Relaxed structures: Pmmn Cu3Al(100) on P42/mnm ZnSb2O6(101)

2 cells of Cu3Al(100) on 1 of ZnSb2O6(101), with [001] along [010]; the film is strained by +3.8% and +2.1% in the plane and −1.5% along its normal. The learned potential PET-MAD placed the film on the substrate, for up to three pairs of terminations. DFT then relaxed up to 6 Å on each side of the interface, with the rest of the substrate held and the rest of the film rigid, and the same atoms of each slab alone.

The strained slab of Pmmn Cu3Al(100) alone (12 Al and 36 Cu atoms), relaxed in r2SCAN+rVV10:
48
Lattice="4.6675 0 0 0 10.4047 0 0 0 24" pbc="T T F"
Al 3.434 1.048 6.844
Al 3.435 6.251 6.844
Cu 1.119 2.35 6.921
Cu 3.454 3.65 6.918
Cu 1.12 4.949 6.921
Cu 1.119 7.552 6.921
Cu 3.455 8.852 6.918
Cu 1.119 10.151 6.921
Cu 4.286 2.338 8.934
Al 1.948 3.65 8.944
Cu 4.287 4.962 8.934
Cu 4.286 7.54 8.934
Al 1.948 8.852 8.944
Cu 4.287 10.164 8.934
Cu 1.955 1.048 8.958
Cu 1.956 6.251 8.958
Al 3.477 1.048 10.98
Cu 1.138 2.352 10.976
Cu 3.501 3.65 10.973
Cu 1.138 4.947 10.976
Al 3.477 6.25 10.98
Cu 1.138 7.554 10.976
Cu 3.501 8.852 10.973
Cu 1.138 10.149 10.976
Cu 1.935 1.048 13.023
Cu 4.28 2.345 13.019
Al 1.932 3.65 13.016
Cu 4.281 4.954 13.02
Cu 1.935 6.25 13.023
Cu 4.28 7.547 13.019
Al 1.932 8.852 13.016
Cu 4.281 10.156 13.02
Cu 3.452 3.649 15.041
Cu 3.452 8.851 15.041
Al 3.463 1.049 15.067
Cu 1.124 2.357 15.057
Cu 1.125 4.943 15.058
Al 3.463 6.251 15.067
Cu 1.124 7.559 15.057
Cu 1.125 10.145 15.058
Cu 1.948 1.049 17.086
Cu 4.282 2.355 17.079
Cu 4.28 4.943 17.078
Cu 1.948 6.251 17.086
Cu 4.282 7.558 17.079
Cu 4.28 10.145 17.078
Al 1.956 3.65 17.162
Al 1.956 8.852 17.162
